Relaxed structures from a DFT study of B substituting for Si at the coincidence interface of Si-terminated NiSi2(111) with Ti-terminated TiN(111)

They can include metastable forms and reference structures, such as a clean host or a free molecule. Learned potentials proposed many of the starting structures, and made any amorphous part.

A periodic cell (BN36Ni35Si69Ti48), relaxed in r2SCAN with the first 45 atoms held:
189
Lattice="9.52 3.2978 0 -7.616 6.5957 0 0 0 25.4853" pbc="T T T"
N 3.16 1.16 19.832
N 0.298 1.735 19.925
N 5.089 3.35 19.925
N -3.524 4.99 19.925
N -2.553 2.259 19.969
N 7.909 2.808 19.999
N 2.236 3.923 19.963
N -0.642 4.45 19.999
N -6.387 5.575 19.963
N 4.115 6.116 19.999
N 1.256 6.656 20.042
N -1.602 7.174 19.963
Ti 4.713 1.685 20.968
Ti 1.928 2.243 20.968
Ti -4.779 6.147 20.968
Ti -0.06 0.109 21.111
Ti 3.859 4.474 21.111
Ti -1.936 5.493 21.111
Ti -0.968 2.774 21.222
Ti -3.791 3.374 21.222
Ti 6.621 3.927 21.222
Ti 0.981 4.978 21.207
Ti 2.846 7.258 21.207
Ti -0.061 7.733 21.207
Si 1.123 2.339 23.24
Si 5.199 2.334 23.24
Si -4.46 5.403 23.24
Si 2.999 5.609 23.225
Si -0.523 5.67 23.225
Si 1.291 8.69 23.225
Si -2.553 2.259 23.274
Ni 3.16 1.16 23.7
Ni -0.689 1.115 23.899
Ni -2.493 4.446 23.899
Ni 5.044 4.515 23.899
Ni 1.221 4.475 24.158
Ni 3.162 7.718 24.158
Ni -0.617 7.777 24.158
Si -0.659 3.339 24.746
Si 3.171 3.349 24.654
Si 6.956 3.378 24.746
Si -6.358 6.672 24.654
Si -2.567 6.651 24.654
Si 5.086 6.657 24.746
Si 1.256 6.656 24.872
Si 3.137 1.171 0.657
Si -0.675 1.166 0.763
Si -2.566 4.475 0.764
Si 5.039 4.477 0.761
Si 1.228 4.476 0.913
Si -0.669 7.768 0.912
Si 3.125 7.765 0.913
Ni -0.702 3.348 1.613
Ni 3.17 3.348 1.558
Ni 6.934 3.409 1.613
Ni -6.386 6.711 1.568
Ni -2.618 6.661 1.573
Ni 5.07 6.664 1.6
Ni 1.222 6.668 1.719
Si -2.588 2.28 2.433
Si 1.241 2.292 2.367
Si 5.042 2.266 2.382
Si -4.506 5.575 2.371
Si -0.708 5.563 2.393
Si 3.152 5.558 2.376
Si 1.226 8.893 2.389
Si 3.139 3.374 3.913
Si -6.416 6.713 3.921
Si -2.632 6.681 3.928
Si 5.022 6.687 3.937
Si -0.714 3.375 3.952
Si 6.917 3.405 3.954
Si 1.192 6.677 4.001
Ni 1.221 2.325 4.705
Ni 5.036 2.283 4.73
Ni -4.549 5.585 4.707
Ni -0.737 5.574 4.729
Ni 3.118 5.577 4.698
Ni 1.2 8.886 4.723
Ni -2.622 2.3 4.785
Si -0.681 1.199 5.465
Si 3.108 1.193 5.508
Si -2.652 4.515 5.534
Si 1.2 4.512 5.514
Si 4.987 4.483 5.537
Si -0.702 7.772 5.542
Si 3.091 7.773 5.531
Si -2.647 2.317 7.101
Si 1.221 2.312 7.064
Si 4.983 2.305 7.092
Si -4.566 5.622 7.076
Si -0.755 5.611 7.085
Si 3.071 5.6 7.057
Si 1.189 8.878 7.076
Ni -0.682 1.181 7.74
Ni 3.098 1.211 7.797
Ni 1.187 4.54 7.837
Ni -2.671 4.549 7.856
Ni 4.932 4.532 7.867
Ni -0.726 7.769 7.886
Ni 3.056 7.787 7.865
Si -0.732 3.385 8.472
Si 6.888 3.421 8.491
Si -6.355 6.729 8.737
Si 1.177 6.714 8.723
Si 4.959 6.754 8.691
Si 3.053 3.326 8.761
Si -2.719 6.764 8.839
Si -0.73 1.185 10.05
Si 1.155 4.499 10.176
Si -2.689 4.592 10.189
Si 4.904 4.576 10.188
Si -0.789 7.789 10.252
Si 3.054 7.847 10.258
Ni -0.813 3.394 10.682
Ni 6.858 3.476 10.71
Ni -6.566 6.684 11.037
Ni 4.975 6.78 11.025
Ni 2.975 3.428 11.127
Ni 1.128 6.699 11.078
Ni -2.578 6.693 11.333
Si 3.018 1.14 11.685
Si -2.594 2.297 11.668
Si 0.831 2.3 11.682
Si 5.088 2.589 11.687
Si -0.685 5.433 11.705
Si 3.062 5.627 11.675
Si 1.024 8.963 11.673
B -3.496 4.939 12.123
Ti -0.928 2.862 13.698
Ti 6.674 3.863 13.69
Ti 0.979 5.036 13.731
Ti -4.75 6.097 13.726
Ti 2.825 7.201 13.7
Ti 0.008 7.692 13.733
Ti 0.033 0.081 13.796
Ti -3.828 3.38 13.751
Ti 3.802 4.432 13.8
Ti 4.727 1.661 13.888
Ti 1.935 2.271 13.867
Ti -1.951 5.546 13.852
N -1.274 1.175 14.884
N 6.359 2.235 14.93
N -5.107 4.452 14.925
N 5.407 4.979 14.903
N 1.567 8.301 14.929
N 1.589 0.614 14.961
N 3.511 2.81 15
N 0.629 3.387 14.955
N -2.235 3.89 14.95
N 2.549 5.573 14.96
N -0.303 6.084 14.969
N -3.211 6.62 15
Ti -2.543 2.244 16.145
Ti 7.917 2.804 16.149
Ti 3.157 1.147 16.191
Ti 0.291 1.714 16.169
Ti 5.088 3.362 16.178
Ti 2.222 3.914 16.188
Ti -0.632 4.449 16.179
Ti -3.511 4.992 16.186
Ti -6.363 5.547 16.162
Ti 4.126 6.105 16.16
Ti 1.266 6.659 16.187
Ti -1.579 7.201 16.194
N -0.029 0.053 17.438
N 4.768 1.709 17.441
N 1.88 2.27 17.438
N 3.81 4.479 17.449
N -4.782 6.085 17.439
N -0.97 2.804 17.45
N -3.813 3.345 17.454
N 6.664 3.909 17.451
N 0.95 5.016 17.463
N -1.9 5.536 17.454
N 2.842 7.205 17.453
N -0.001 7.747 17.457
Ti 1.559 0.604 18.677
Ti -1.281 1.155 18.735
Ti 6.367 2.259 18.73
Ti 3.484 2.824 18.681
Ti 0.608 3.38 18.731
Ti -2.23 3.904 18.741
Ti -5.105 4.431 18.729
Ti 5.382 5.009 18.74
Ti -3.173 6.642 18.682
Ti 2.523 5.566 18.762
Ti -0.318 6.106 18.767
Ti 1.57 8.296 18.759

A periodic cell (BN36Ni35Si69Ti48), relaxed in r2SCAN with the first 45 atoms held:
189
Lattice="9.52 3.2978 0 -7.616 6.5957 0 0 0 25.4853" pbc="T T T"
N 3.16 1.16 19.832
N 0.298 1.735 19.925
N 5.089 3.35 19.925
N -3.524 4.99 19.925
N -2.553 2.259 19.969
N 7.909 2.808 19.999
N 2.236 3.923 19.963
N -0.642 4.45 19.999
N -6.387 5.575 19.963
N 4.115 6.116 19.999
N 1.256 6.656 20.042
N -1.602 7.174 19.963
Ti 4.713 1.685 20.968
Ti 1.928 2.243 20.968
Ti -4.779 6.147 20.968
Ti -0.06 0.109 21.111
Ti 3.859 4.474 21.111
Ti -1.936 5.493 21.111
Ti -0.968 2.774 21.222
Ti -3.791 3.374 21.222
Ti 6.621 3.927 21.222
Ti 0.981 4.978 21.207
Ti 2.846 7.258 21.207
Ti -0.061 7.733 21.207
Si 1.123 2.339 23.24
Si 5.199 2.334 23.24
Si -4.46 5.403 23.24
Si 2.999 5.609 23.225
Si -0.523 5.67 23.225
Si 1.291 8.69 23.225
Si -2.553 2.259 23.274
Ni 3.16 1.16 23.7
Ni -0.689 1.115 23.899
Ni -2.493 4.446 23.899
Ni 5.044 4.515 23.899
Ni 1.221 4.475 24.158
Ni 3.162 7.718 24.158
Ni -0.617 7.777 24.158
Si -0.659 3.339 24.746
Si 3.171 3.349 24.654
Si 6.956 3.378 24.746
Si -6.358 6.672 24.654
Si -2.567 6.651 24.654
Si 5.086 6.657 24.746
Si 1.256 6.656 24.872
Si 3.159 1.16 0.655
Si -0.653 1.154 0.76
Si -2.545 4.458 0.759
Si 5.059 4.464 0.759
Si 1.254 4.464 0.911
Si -0.644 7.753 0.911
Si 3.154 7.752 0.911
Ni -0.676 3.333 1.607
Ni 3.194 3.333 1.56
Ni 6.958 3.394 1.608
Ni -2.592 6.638 1.561
Ni 5.098 6.646 1.606
Ni -6.357 6.699 1.561
Ni 1.255 6.656 1.715
Si 5.071 2.241 2.365
Si -2.553 2.259 2.432
Si 1.267 2.275 2.366
Si -0.672 5.545 2.381
Si 3.181 5.541 2.381
Si -4.476 5.559 2.366
Si 1.258 8.881 2.381
Si -0.66 3.346 3.944
Si 3.186 3.344 3.911
Si 6.963 3.373 3.945
Si -2.579 6.638 3.911
Si -6.363 6.687 3.912
Si 5.078 6.651 3.943
Si 1.254 6.655 3.994
Ni 5.085 2.228 4.701
Ni 1.27 2.293 4.702
Ni -0.665 5.548 4.71
Ni 3.173 5.547 4.71
Ni -4.495 5.552 4.701
Ni 1.255 8.871 4.71
Ni -2.554 2.259 4.79
Si -0.615 1.167 5.5
Si 3.158 1.159 5.499
Si 5.051 4.423 5.501
Si -2.577 4.484 5.501
Si 1.257 4.475 5.519
Si -0.636 7.744 5.519
Si 3.143 7.749 5.52
Si 5.056 2.225 7.061
Si -2.556 2.259 7.101
Si 1.285 2.272 7.061
Si 3.151 5.547 7.061
Si -4.485 5.579 7.06
Si -0.655 5.568 7.061
Si 1.265 8.854 7.062
Ni -0.597 1.14 7.805
Ni 3.157 1.16 7.794
Ni 5.016 4.42 7.806
Ni -2.563 4.516 7.807
Ni 1.268 4.485 7.853
Ni -0.635 7.73 7.853
Ni 3.128 7.755 7.853
Si -0.654 3.357 8.518
Si 6.965 3.362 8.518
Si 5.066 6.655 8.519
Si 1.254 6.657 8.693
Si 3.127 3.256 8.774
Si -6.259 6.682 8.774
Si -2.629 6.734 8.776
Si -0.584 1.137 10.127
Si 5.008 4.412 10.128
Si -2.569 4.527 10.128
Si 1.27 4.451 10.208
Si -0.666 7.744 10.208
Si 3.154 7.775 10.208
Ni -0.707 3.374 10.756
Ni 7.006 3.4 10.757
Ni 5.076 6.6 10.757
Ni 1.254 6.657 11.064
Ni 3.057 3.315 11.184
Ni -6.276 6.594 11.185
Ni -2.542 6.764 11.186
Si 1.011 2.227 11.658
Si -2.555 2.26 11.664
Si 5.151 2.485 11.657
Si -4.311 5.365 11.657
Si -0.654 5.503 11.67
Si 3.206 5.581 11.67
Si 1.208 8.886 11.669
B 3.162 1.163 12.014
Ti -0.927 2.848 13.701
Ti -3.876 3.375 13.701
Ti 6.662 3.854 13.7
Ti 0.972 5.04 13.708
Ti 2.797 7.22 13.71
Ti -0.003 7.71 13.709
Ti 0.009 0.076 13.824
Ti 3.793 4.43 13.824
Ti -1.942 5.571 13.824
Ti 4.704 1.66 13.875
Ti 1.955 2.249 13.873
Ti -4.797 6.17 13.873
N -1.286 1.179 14.892
N 6.351 2.239 14.938
N 0.629 3.385 14.939
N -2.251 3.896 14.891
N -5.119 4.453 14.939
N 5.398 5 14.892
N 1.553 0.635 15.018
N 3.507 2.814 15.018
N 2.533 5.574 14.953
N -0.321 6.09 14.952
N -3.199 6.628 15.019
N 1.553 8.305 14.952
Ti -2.553 2.26 16.125
Ti 3.159 1.16 16.215
Ti 0.281 1.722 16.18
Ti 7.909 2.811 16.159
Ti 5.084 3.372 16.18
Ti 2.205 3.922 16.191
Ti -0.647 4.448 16.159
Ti -3.504 4.982 16.18
Ti -6.372 5.549 16.191
Ti 4.118 6.114 16.159
Ti 1.255 6.657 16.182
Ti -1.588 7.201 16.191
N -0.039 0.057 17.45
N 4.769 1.715 17.447
N 1.874 2.277 17.447
N 3.803 4.481 17.45
N -1.902 5.537 17.45
N -4.781 6.084 17.447
N -0.979 2.812 17.451
N -3.819 3.346 17.451
N 6.659 3.917 17.451
N 0.94 5.017 17.459
N 2.833 7.203 17.459
N -0.006 7.749 17.459
Ti 1.554 0.607 18.684
Ti -1.286 1.158 18.736
Ti 6.364 2.26 18.732
Ti 3.483 2.827 18.684
Ti 0.605 3.385 18.732
Ti -2.232 3.905 18.737
Ti -5.106 4.431 18.732
Ti 5.381 5.011 18.737
Ti -3.174 6.642 18.684
Ti 2.521 5.567 18.763
Ti -0.321 6.106 18.763
Ti 1.567 8.297 18.763

A periodic cell (BN36Ni35Si69Ti48), relaxed in r2SCAN with the first 45 atoms held:
189
Lattice="9.52 3.2978 0 -7.616 6.5957 0 0 0 25.4853" pbc="T T T"
N 3.16 1.16 19.832
N 0.298 1.735 19.925
N 5.089 3.35 19.925
N -3.524 4.99 19.925
N -2.553 2.259 19.969
N 7.909 2.808 19.999
N 2.236 3.923 19.963
N -0.642 4.45 19.999
N -6.387 5.575 19.963
N 4.115 6.116 19.999
N 1.256 6.656 20.042
N -1.602 7.174 19.963
Ti 4.713 1.685 20.968
Ti 1.928 2.243 20.968
Ti -4.779 6.147 20.968
Ti -0.06 0.109 21.111
Ti 3.859 4.474 21.111
Ti -1.936 5.493 21.111
Ti -0.968 2.774 21.222
Ti -3.791 3.374 21.222
Ti 6.621 3.927 21.222
Ti 0.981 4.978 21.207
Ti 2.846 7.258 21.207
Ti -0.061 7.733 21.207
Si 1.123 2.339 23.24
Si 5.199 2.334 23.24
Si -4.46 5.403 23.24
Si 2.999 5.609 23.225
Si -0.523 5.67 23.225
Si 1.291 8.69 23.225
Si -2.553 2.259 23.274
Ni 3.16 1.16 23.7
Ni -0.689 1.115 23.899
Ni -2.493 4.446 23.899
Ni 5.044 4.515 23.899
Ni 1.221 4.475 24.158
Ni 3.162 7.718 24.158
Ni -0.617 7.777 24.158
Si -0.659 3.339 24.746
Si 3.171 3.349 24.654
Si 6.956 3.378 24.746
Si -6.358 6.672 24.654
Si -2.567 6.651 24.654
Si 5.086 6.657 24.746
Si 1.256 6.656 24.872
Si 3.153 1.153 0.654
Si -0.66 1.145 0.76
Si -2.549 4.45 0.759
Si 5.052 4.455 0.761
Si 1.248 4.457 0.912
Si -0.651 7.745 0.911
Si 3.15 7.743 0.912
Ni -0.68 3.323 1.605
Ni 3.183 3.323 1.565
Ni 6.95 3.382 1.609
Ni -2.6 6.629 1.56
Ni 5.096 6.635 1.608
Ni -6.364 6.69 1.558
Ni 1.248 6.651 1.716
Si -2.555 2.245 2.435
Si 5.061 2.229 2.368
Si 1.256 2.26 2.374
Si -4.486 5.549 2.364
Si -0.68 5.534 2.375
Si 3.175 5.532 2.376
Si 1.252 8.875 2.385
Si -0.669 3.326 3.944
Si 3.169 3.323 3.918
Si 6.949 3.35 3.947
Si -2.595 6.619 3.911
Si 5.074 6.629 3.944
Si -6.377 6.67 3.91
Si 1.244 6.643 3.995
Ni 5.065 2.204 4.707
Ni 1.25 2.266 4.717
Ni -4.513 5.53 4.696
Ni -0.678 5.531 4.698
Ni 3.164 5.532 4.699
Ni 1.246 8.863 4.716
Ni -2.552 2.23 4.793
Si 3.138 1.13 5.511
Si 5.039 4.404 5.487
Si -2.594 4.463 5.482
Si 1.246 4.455 5.505
Si -0.646 7.725 5.506
Si 3.126 7.731 5.524
Si -0.625 1.143 5.553
Si -0.68 5.543 7.046
Si 3.129 5.522 7.049
Si -2.563 2.221 7.103
Si 1.255 2.232 7.083
Si 5.023 2.188 7.067
Si -4.521 5.551 7.066
Si 1.253 8.84 7.071
Ni 3.117 1.117 7.806
Ni 4.99 4.39 7.78
Ni -2.594 4.487 7.771
Ni 1.245 4.465 7.827
Ni -0.649 7.705 7.827
Ni -0.62 1.106 7.904
Ni 3.096 7.723 7.857
Si -0.671 3.333 8.472
Si 6.943 3.334 8.494
Si 5.043 6.625 8.506
Si 3.116 3.237 8.743
Si 1.231 6.608 8.705
Si -2.626 6.69 8.743
Si -6.337 6.667 8.85
Si -2.529 4.435 10.078
Si 5.078 4.387 10.092
B -0.369 0.924 10.152
Si 1.251 4.369 10.198
Si -0.61 7.746 10.174
Si 3.15 7.665 10.197
Ni -0.718 3.181 10.666
Ni 7.148 3.449 10.687
Ni 5.094 6.556 10.743
Ni 3.145 3.354 11.092
Ni 1.219 6.593 11.08
Ni -2.408 6.651 11.098
Ni -6.267 6.412 11.202
Si 1.203 8.869 11.637
Si 0.789 1.982 11.679
Si -2.559 2.228 11.668
Si 5.329 2.505 11.659
Si -4.2 5.24 11.709
Si -0.63 5.282 11.686
Si 3.201 5.564 11.662
Si 3.198 1.134 11.759
Ti -0.931 2.86 13.679
Ti -3.864 3.364 13.709
Ti 6.68 3.86 13.712
Ti 0.977 5.059 13.737
Ti 2.799 7.231 13.696
Ti -0.004 7.725 13.712
Ti 0.015 0.076 13.82
Ti 1.936 2.272 13.846
Ti 3.799 4.429 13.819
Ti -1.948 5.575 13.816
Ti 4.732 1.673 13.876
Ti -4.806 6.141 13.888
N -1.278 1.185 14.898
N 0.626 3.391 14.928
N -2.25 3.903 14.898
N -5.116 4.447 14.947
N 5.402 4.996 14.899
N -0.32 6.096 14.949
N 1.555 8.304 14.95
N 1.557 0.647 15.01
N 6.358 2.245 14.957
N 3.505 2.812 15.009
N 2.545 5.58 14.955
N -3.204 6.635 15.015
Ti -2.548 2.261 16.13
Ti 3.158 1.165 16.209
Ti 0.284 1.729 16.175
Ti 7.914 2.813 16.163
Ti 5.084 3.375 16.181
Ti 2.207 3.922 16.185
Ti -0.644 4.452 16.156
Ti -3.504 4.988 16.183
Ti -6.372 5.553 16.191
Ti 4.119 6.116 16.16
Ti 1.257 6.661 16.183
Ti -1.586 7.198 16.19
N -0.037 0.061 17.449
N 4.769 1.715 17.446
N 1.875 2.279 17.444
N 3.804 4.482 17.45
N -4.781 6.088 17.446
N -0.976 2.814 17.451
N -3.817 3.348 17.451
N 6.66 3.919 17.451
N 0.942 5.019 17.457
N -1.901 5.538 17.451
N 2.834 7.205 17.459
N -0.005 7.751 17.46
Ti 1.556 0.608 18.683
Ti -1.285 1.159 18.737
Ti 6.364 2.261 18.731
Ti 3.482 2.827 18.683
Ti 0.606 3.385 18.731
Ti -2.231 3.907 18.736
Ti -5.106 4.432 18.732
Ti 5.381 5.012 18.739
Ti -3.175 6.644 18.684
Ti 2.521 5.567 18.763
Ti -0.32 6.106 18.764
Ti 1.568 8.297 18.765

A periodic cell (BN36Ni35Si69Ti48), relaxed in r2SCAN with the first 45 atoms held:
189
Lattice="9.52 3.2978 0 -7.616 6.5957 0 0 0 25.4853" pbc="T T T"
N 3.16 1.16 19.832
N 0.298 1.735 19.925
N 5.089 3.35 19.925
N -3.524 4.99 19.925
N -2.553 2.259 19.969
N 7.909 2.808 19.999
N 2.236 3.923 19.963
N -0.642 4.45 19.999
N -6.387 5.575 19.963
N 4.115 6.116 19.999
N 1.256 6.656 20.042
N -1.602 7.174 19.963
Ti 4.713 1.685 20.968
Ti 1.928 2.243 20.968
Ti -4.779 6.147 20.968
Ti -0.06 0.109 21.111
Ti 3.859 4.474 21.111
Ti -1.936 5.493 21.111
Ti -0.968 2.774 21.222
Ti -3.791 3.374 21.222
Ti 6.621 3.927 21.222
Ti 0.981 4.978 21.207
Ti 2.846 7.258 21.207
Ti -0.061 7.733 21.207
Si 1.123 2.339 23.24
Si 5.199 2.334 23.24
Si -4.46 5.403 23.24
Si 2.999 5.609 23.225
Si -0.523 5.67 23.225
Si 1.291 8.69 23.225
Si -2.553 2.259 23.274
Ni 3.16 1.16 23.7
Ni -0.689 1.115 23.899
Ni -2.493 4.446 23.899
Ni 5.044 4.515 23.899
Ni 1.221 4.475 24.158
Ni 3.162 7.718 24.158
Ni -0.617 7.777 24.158
Si -0.659 3.339 24.746
Si 3.171 3.349 24.654
Si 6.956 3.378 24.746
Si -6.358 6.672 24.654
Si -2.567 6.651 24.654
Si 5.086 6.657 24.746
Si 1.256 6.656 24.872
Si 3.16 1.162 0.654
Si -0.653 1.156 0.76
Si -2.545 4.459 0.76
Si 5.059 4.467 0.76
Si 1.256 4.467 0.911
Si -0.643 7.756 0.911
Si 3.155 7.757 0.911
Ni -0.674 3.337 1.605
Ni 3.195 3.335 1.562
Ni 6.959 3.396 1.606
Ni -2.591 6.64 1.561
Ni 5.096 6.65 1.608
Ni -6.356 6.705 1.561
Ni 1.258 6.661 1.712
Si 5.073 2.243 2.367
Si -2.552 2.263 2.427
Si 1.268 2.28 2.369
Si -0.669 5.55 2.377
Si 3.18 5.543 2.381
Si -4.477 5.564 2.366
Si 1.26 8.885 2.378
Si 3.189 3.346 3.914
Si -0.657 3.354 3.942
Si 6.965 3.377 3.943
Si -2.578 6.643 3.911
Si -6.361 6.696 3.912
Si 5.075 6.656 3.946
Si 1.257 6.662 3.991
Ni 5.091 2.229 4.704
Ni 1.27 2.304 4.708
Ni 3.169 5.548 4.71
Ni -4.497 5.56 4.702
Ni -0.66 5.558 4.701
Ni 1.26 8.88 4.703
Ni -2.552 2.266 4.778
Si -0.616 1.172 5.495
Si 3.16 1.169 5.501
Si 5.053 4.429 5.49
Si -2.572 4.494 5.485
Si 1.253 4.484 5.535
Si -0.627 7.751 5.521
Si 3.141 7.751 5.518
Si 5.061 2.231 7.07
Si -2.551 2.272 7.088
Si 1.284 2.287 7.069
Si 3.136 5.539 7.068
Si -4.489 5.593 7.061
Si -0.646 5.582 7.056
Si 1.275 8.855 7.061
Ni -0.602 1.151 7.794
Ni 3.154 1.181 7.791
Ni 5.019 4.426 7.784
Ni -2.558 4.533 7.779
Ni 3.123 7.743 7.846
Ni 1.248 4.492 7.882
Ni -0.607 7.733 7.851
Si -0.639 3.375 8.505
Si 6.967 3.368 8.509
Si 5.078 6.667 8.486
Si -6.274 6.68 8.744
Si 3.056 3.32 8.783
Si 1.265 6.594 8.764
Si -2.609 6.755 8.752
Si -0.587 1.177 10.116
Si 5.005 4.456 10.084
Si -2.52 4.552 10.092
B 1.24 4.496 10.151
Si -0.603 7.763 10.201
Si 3.17 7.761 10.193
Ni -0.652 3.433 10.705
Ni 7.009 3.429 10.743
Ni 5.139 6.628 10.711
Ni 2.991 3.49 11.075
Ni -6.345 6.591 11.117
Ni 1.303 6.619 11.078
Ni -2.448 6.751 11.127
Si -2.509 2.292 11.64
Si 0.976 2.339 11.647
Si -0.578 5.491 11.631
Si 5.162 2.639 11.707
Si -4.251 5.312 11.682
Si 3.282 5.654 11.679
Si 1.197 8.867 11.662
Si 3.166 1.208 11.766
Ti -0.931 2.856 13.706
Ti -3.883 3.365 13.684
Ti 6.667 3.864 13.702
Ti 0.977 5.028 13.696
Ti 2.791 7.218 13.732
Ti -0.002 7.704 13.706
Ti 0.008 0.077 13.816
Ti 3.794 4.42 13.819
Ti -1.941 5.571 13.798
Ti 4.737 1.66 13.89
Ti 1.934 2.266 13.888
Ti -4.807 6.147 13.887
N -1.283 1.182 14.894
N 6.359 2.245 14.943
N -2.255 3.899 14.888
N -5.118 4.445 14.944
N 5.396 4.997 14.894
N 2.533 5.572 14.95
N -0.321 6.085 14.944
N 1.551 0.636 15.019
N 3.51 2.805 15.02
N 0.624 3.386 14.951
N -3.2 6.62 15.015
N 1.548 8.308 14.955
Ti -2.553 2.26 16.125
Ti 3.159 1.159 16.217
Ti 0.28 1.719 16.183
Ti 7.909 2.811 16.159
Ti 5.085 3.37 16.184
Ti 2.208 3.923 16.192
Ti -0.647 4.451 16.155
Ti -3.503 4.979 16.177
Ti -6.374 5.549 16.193
Ti 4.117 6.112 16.159
Ti 1.254 6.654 16.182
Ti -1.588 7.199 16.187
N 4.77 1.713 17.447
N 1.875 2.276 17.447
N -1.903 5.537 17.448
N -4.781 6.083 17.447
N -0.04 0.057 17.452
N -0.98 2.813 17.451
N -3.819 3.346 17.451
N 6.659 3.918 17.452
N 3.803 4.48 17.451
N 0.939 5.017 17.459
N 2.832 7.201 17.459
N -0.006 7.748 17.458
Ti 1.554 0.606 18.685
Ti -1.287 1.158 18.738
Ti 6.364 2.259 18.732
Ti 3.483 2.826 18.685
Ti 0.605 3.385 18.731
Ti -2.232 3.905 18.737
Ti -5.106 4.431 18.732
Ti 5.38 5.011 18.737
Ti -3.174 6.642 18.684
Ti 2.52 5.566 18.764
Ti -0.321 6.106 18.763
Ti 1.567 8.296 18.764
